Relaxed structures: Cmce BaSiN2(010) on Pnma MoO3(100)

2 cells of BaSiN2(010) on 6 of MoO3(100), with [001] along [001]; the film is strained by +3.0% and −1.2% in the plane and −0.8% along its normal. The learned potential PET-MAD placed the film on the substrate, for up to three pairs of terminations. DFT then relaxed up to 6 Å on each side of the interface, with the rest of the substrate held and the rest of the film rigid, and the same atoms of each slab alone.

The interface (32 Ba, 36 Mo, 64 N, 108 O and 32 Si atoms), relaxed in r2SCAN+rVV10:
272
Lattice="0 7.8029 0 -11.0606 0 0 0 0 56" pbc="T T F"
O -10.141 0.112 6.688
O -6.455 0.112 6.688
O -2.768 0.112 6.688
O -10.141 4.014 6.688
O -6.455 4.014 6.688
O -2.768 4.014 6.688
Mo -10.141 0.282 8.344
Mo -6.454 0.282 8.344
Mo -2.768 0.282 8.344
Mo -10.141 4.184 8.344
Mo -6.454 4.184 8.344
Mo -2.768 4.184 8.344
O -10.143 2.015 8.561
O -6.456 2.015 8.561
O -2.769 2.015 8.561
O -10.143 5.917 8.561
O -6.456 5.917 8.561
O -2.769 5.917 8.561
O -8.299 3.886 8.885
O -4.612 3.886 8.885
O -0.925 3.886 8.885
O -8.299 7.787 8.885
O -4.612 7.787 8.885
O -0.925 7.787 8.885
O -10.143 0.001 10.722
O -6.456 0.001 10.722
O -2.77 0.001 10.722
O -10.143 3.903 10.722
O -6.456 3.903 10.722
O -2.77 3.903 10.722
O -8.3 1.88 11.022
O -4.614 1.88 11.022
O -0.927 1.88 11.022
O -8.3 5.781 11.022
O -4.614 5.781 11.022
O -0.927 5.781 11.022
Mo -8.297 3.609 11.25
Mo -4.61 3.609 11.25
Mo -0.923 3.609 11.25
Mo -8.297 7.51 11.25
Mo -4.61 7.51 11.25
Mo -0.923 7.51 11.25
O -8.296 3.767 12.915
O -4.609 3.767 12.915
O -0.922 3.767 12.915
O -8.296 7.669 12.915
O -4.609 7.669 12.915
O -0.922 7.669 12.915
O -10.139 1.817 13.509
O -6.452 1.817 13.509
O -2.765 1.817 13.509
O -10.139 5.718 13.509
O -6.452 5.718 13.509
O -2.765 5.718 13.509
Mo -10.139 1.651 15.175
Mo -6.452 1.651 15.175
Mo -2.765 1.651 15.175
Mo -10.139 5.553 15.175
Mo -6.452 5.553 15.175
Mo -2.765 5.553 15.175
O -10.139 3.819 15.398
O -6.452 3.819 15.398
O -2.765 3.819 15.398
O -10.139 7.721 15.398
O -6.452 7.721 15.398
O -2.765 7.721 15.398
O -8.296 1.95 15.706
O -4.609 1.95 15.706
O -0.922 1.95 15.706
O -8.296 5.852 15.706
O -4.609 5.852 15.706
O -0.922 5.852 15.706
O -10.139 1.951 17.526
O -6.452 1.951 17.526
O -2.765 1.951 17.526
O -10.139 5.853 17.526
O -6.452 5.853 17.526
O -2.765 5.853 17.526
O -8.296 0.082 17.834
O -4.609 0.082 17.834
O -0.922 0.082 17.834
O -8.296 3.984 17.834
O -4.609 3.984 17.834
O -0.922 3.984 17.834
Mo -8.296 2.25 18.057
Mo -4.609 2.25 18.057
Mo -0.922 2.25 18.057
Mo -8.296 6.152 18.057
Mo -4.609 6.152 18.057
Mo -0.922 6.152 18.057
O -8.296 2.085 19.723
O -4.609 2.085 19.723
O -0.922 2.085 19.723
O -8.296 5.986 19.723
O -4.609 5.986 19.723
O -0.922 5.986 19.723
O -10.139 0.134 20.318
O -6.452 0.134 20.318
O -2.765 0.134 20.318
O -10.139 4.035 20.318
O -6.452 4.035 20.318
O -2.765 4.035 20.318
Mo -10.142 0.299 21.981
Mo -6.453 0.303 21.98
Mo -2.763 0.3 21.981
Mo -10.142 4.205 21.978
Mo -6.45 4.203 21.979
Mo -2.769 4.197 21.979
O -10.152 2.033 22.192
O -6.459 2.038 22.187
O -2.751 2.036 22.2
O -10.141 5.937 22.183
O -6.439 5.936 22.194
O -2.781 5.931 22.195
O -8.297 0.023 22.528
O -0.925 0.002 22.528
O -4.607 0.053 22.538
O -8.296 3.935 22.517
O -0.933 3.936 22.544
O -4.604 3.914 22.551
O -6.473 3.848 24.286
O -10.137 3.878 24.265
O -10.146 7.732 24.315
O -6.46 7.788 24.336
O -2.754 7.766 24.339
O -2.752 3.86 24.396
O -0.902 1.881 24.643
O -8.343 1.91 24.694
O -8.278 5.807 24.731
O -4.616 5.834 24.669
O -4.586 1.941 24.792
Mo -8.3 3.722 24.822
Mo -0.903 3.672 24.829
Mo -4.631 3.784 24.848
O -0.934 5.785 24.791
Mo -8.297 7.627 24.866
Mo -0.921 7.596 24.872
Mo -4.611 7.66 24.874
O -0.73 3.721 26.54
O -8.313 3.825 26.541
O -4.808 3.967 26.546
O -4.627 7.726 26.577
O -8.306 7.765 26.567
O -0.902 7.777 26.57
Ba -9.786 2.158 28.309
Ba -6.933 5.459 28.338
Ba -4.221 2.111 28.429
Ba -1.444 5.531 28.42
N -6.975 2.48 29.391
N -1.465 2.48 29.41
N -9.761 5.152 29.392
N -4.204 5.155 29.412
N -8.361 7.712 29.693
N -5.601 7.714 29.683
N -2.831 7.716 29.673
N -0.061 7.728 29.683
Si -6.983 0.838 30.017
Si -1.452 0.84 30.026
Si -9.745 6.793 30.018
Si -4.214 6.795 30.027
Si -6.984 3.005 31.067
Si -1.459 3.001 31.081
Si -9.753 4.626 31.066
Si -4.215 4.634 31.082
N -8.369 3.814 31.646
N -6.982 1.345 31.735
N -1.455 1.338 31.747
N -5.604 3.82 31.652
N -2.839 3.814 31.673
N -0.075 3.818 31.657
N -9.751 6.286 31.735
N -4.216 6.297 31.749
Ba -9.75 1.305 32.294
Ba -4.221 1.302 32.318
Ba -6.987 6.328 32.299
Ba -1.455 6.33 32.32
Ba -6.988 2.367 34.311
Ba -1.457 2.367 34.311
Ba -9.755 5.256 34.312
Ba -4.225 5.256 34.312
N -9.752 2.448 34.988
N -4.222 2.448 34.988
N -6.99 5.175 34.988
N -1.46 5.175 34.988
N -8.372 7.713 35.081
N -5.605 7.713 35.083
N -2.841 7.713 35.081
N -0.075 7.713 35.083
Si -9.753 0.773 35.607
Si -4.223 0.773 35.607
Si -6.989 6.851 35.607
Si -1.459 6.851 35.607
Si -9.754 2.95 36.691
Si -4.224 2.95 36.691
Si -6.99 4.674 36.691
Si -1.46 4.674 36.691
N -8.375 3.817 37.22
N -5.609 3.808 37.213
N -2.845 3.817 37.22
N -0.079 3.808 37.213
N -9.753 1.274 37.31
N -4.222 1.274 37.31
N -6.989 6.35 37.31
N -1.459 6.35 37.31
Ba -6.988 1.355 37.986
Ba -1.458 1.355 37.986
Ba -9.755 6.27 37.987
Ba -4.225 6.27 37.987
Ba -9.753 2.367 39.951
Ba -4.223 2.367 39.951
Ba -6.99 5.256 39.952
Ba -1.46 5.256 39.952
N -6.987 2.448 40.628
N -1.457 2.448 40.628
N -9.755 5.175 40.628
N -4.225 5.175 40.628
N -8.37 7.713 40.723
N -5.607 7.713 40.721
N -2.84 7.713 40.723
N -0.076 7.713 40.721
Si -6.988 0.773 41.247
Si -1.457 0.773 41.247
Si -9.754 6.851 41.247
Si -4.224 6.851 41.247
Si -6.989 2.95 42.331
Si -1.458 2.95 42.331
Si -9.755 4.674 42.331
Si -4.225 4.674 42.331
N -8.374 3.808 42.853
N -5.61 3.817 42.86
N -2.844 3.808 42.853
N -0.08 3.817 42.86
N -6.987 1.274 42.95
N -1.457 1.274 42.95
N -9.754 6.35 42.95
N -4.224 6.35 42.95
Ba -9.754 1.355 43.626
Ba -4.223 1.355 43.626
Ba -6.99 6.27 43.627
Ba -1.46 6.27 43.627
Ba -6.988 2.411 45.59
Ba -1.458 2.411 45.59
Ba -9.753 5.235 45.594
Ba -4.222 5.235 45.594
N -9.753 2.442 46.267
N -4.223 2.442 46.267
N -6.99 5.205 46.269
N -1.46 5.205 46.269
N -8.371 7.723 46.335
N -5.604 7.722 46.337
N -2.84 7.723 46.335
N -0.074 7.722 46.337
Si -9.752 0.768 46.874
Si -4.222 0.768 46.874
Si -6.988 6.878 46.876
Si -1.458 6.878 46.876
Si -9.754 2.923 47.983
Si -4.223 2.923 47.983
Si -6.989 4.721 47.983
Si -1.459 4.721 47.983
N -8.373 3.825 48.443
N -5.608 3.819 48.438
N -2.843 3.825 48.443
N -0.078 3.819 48.438
N -9.755 1.246 48.582
N -4.224 1.246 48.582
N -6.992 6.4 48.584
N -1.461 6.4 48.584
Ba -6.988 1.534 49.248
Ba -1.457 1.534 49.248
Ba -9.752 6.114 49.244
Ba -4.222 6.114 49.244

The strained slab of Cmce BaSiN2(010) alone (32 Ba, 64 N and 32 Si atoms), relaxed in r2SCAN+rVV10:
128
Lattice="0 7.8029 0 -11.0606 0 0 0 0 33.6" pbc="T T F"
Ba -9.773 2.179 6.602
Ba -4.243 2.179 6.602
Ba -7.008 5.36 6.602
Ba -1.477 5.36 6.602
N -7.009 2.438 7.181
N -1.479 2.438 7.182
N -9.775 5.099 7.182
N -4.244 5.1 7.181
N -8.39 7.669 7.337
N -5.626 7.671 7.336
N -2.86 7.67 7.337
N -0.095 7.671 7.337
Si -7.008 0.762 7.786
Si -1.478 0.762 7.786
Si -9.774 6.776 7.787
Si -4.243 6.776 7.786
Si -7.01 2.918 8.893
Si -1.48 2.918 8.893
Si -9.776 4.62 8.893
Si -4.245 4.62 8.893
N -8.395 3.766 9.423
N -5.629 3.771 9.423
N -2.865 3.767 9.423
N -0.099 3.771 9.424
N -7.009 1.248 9.505
N -1.479 1.249 9.505
N -9.774 6.289 9.505
N -4.244 6.289 9.505
Ba -9.776 1.283 10.199
Ba -4.246 1.283 10.199
Ba -7.012 6.253 10.199
Ba -1.482 6.253 10.199
Ba -7.013 2.322 12.145
Ba -1.482 2.322 12.145
Ba -9.78 5.211 12.146
Ba -4.25 5.211 12.146
N -9.777 2.403 12.822
N -4.247 2.403 12.822
N -7.015 5.13 12.822
N -1.485 5.13 12.822
N -8.397 7.667 12.915
N -5.63 7.668 12.917
N -2.866 7.667 12.915
N -0.1 7.668 12.917
Si -9.778 0.728 13.441
Si -4.248 0.728 13.441
Si -7.014 6.806 13.441
Si -1.484 6.806 13.441
Si -9.779 2.905 14.525
Si -4.249 2.905 14.525
Si -7.015 4.629 14.525
Si -1.485 4.629 14.525
N -5.634 3.763 15.048
N -0.104 3.763 15.048
N -9.778 1.229 15.145
N -4.247 1.229 15.145
N -8.4 3.772 15.054
N -2.87 3.772 15.054
N -7.014 6.305 15.144
N -1.484 6.305 15.144
Ba -7.013 1.31 15.82
Ba -1.483 1.31 15.82
Ba -9.78 6.225 15.821
Ba -4.25 6.225 15.821
Ba -9.778 2.322 17.785
Ba -4.248 2.322 17.785
Ba -7.015 5.211 17.786
Ba -1.485 5.211 17.786
N -7.012 2.403 18.462
N -1.482 2.403 18.462
N -9.78 5.13 18.462
N -4.25 5.13 18.462
N -8.395 7.668 18.557
N -5.632 7.667 18.555
N -2.865 7.668 18.557
N -0.101 7.667 18.555
Si -7.013 0.728 19.081
Si -1.482 0.728 19.081
Si -9.779 6.806 19.081
Si -4.249 6.806 19.081
Si -7.014 2.905 20.165
Si -1.483 2.905 20.165
Si -9.78 4.629 20.165
Si -4.25 4.629 20.165
N -8.399 3.763 20.688
N -5.635 3.772 20.694
N -2.869 3.763 20.688
N -0.105 3.772 20.694
N -7.013 1.229 20.785
N -1.482 1.229 20.785
N -9.779 6.305 20.784
N -4.249 6.305 20.784
Ba -9.778 1.31 21.46
Ba -4.248 1.31 21.46
Ba -7.015 6.225 21.461
Ba -1.484 6.225 21.461
Ba -7.013 2.366 23.424
Ba -1.483 2.366 23.424
Ba -9.778 5.19 23.428
Ba -4.247 5.19 23.428
N -9.778 2.397 24.101
N -4.248 2.397 24.101
N -7.015 5.16 24.103
N -1.485 5.16 24.103
N -8.396 7.678 24.169
N -5.629 7.677 24.171
N -2.865 7.678 24.169
N -0.099 7.677 24.171
Si -9.777 0.723 24.708
Si -4.247 0.723 24.708
Si -7.013 6.833 24.71
Si -1.483 6.833 24.71
Si -9.779 2.878 25.817
Si -4.248 2.878 25.817
Si -7.014 4.676 25.817
Si -1.484 4.676 25.817
N -8.398 3.78 26.277
N -5.633 3.774 26.272
N -2.868 3.78 26.277
N -0.103 3.774 26.272
N -9.78 1.2 26.417
N -4.249 1.2 26.417
N -7.017 6.355 26.418
N -1.486 6.355 26.418
Ba -7.013 1.489 27.082
Ba -1.482 1.489 27.082
Ba -9.777 6.069 27.078
Ba -4.247 6.069 27.078
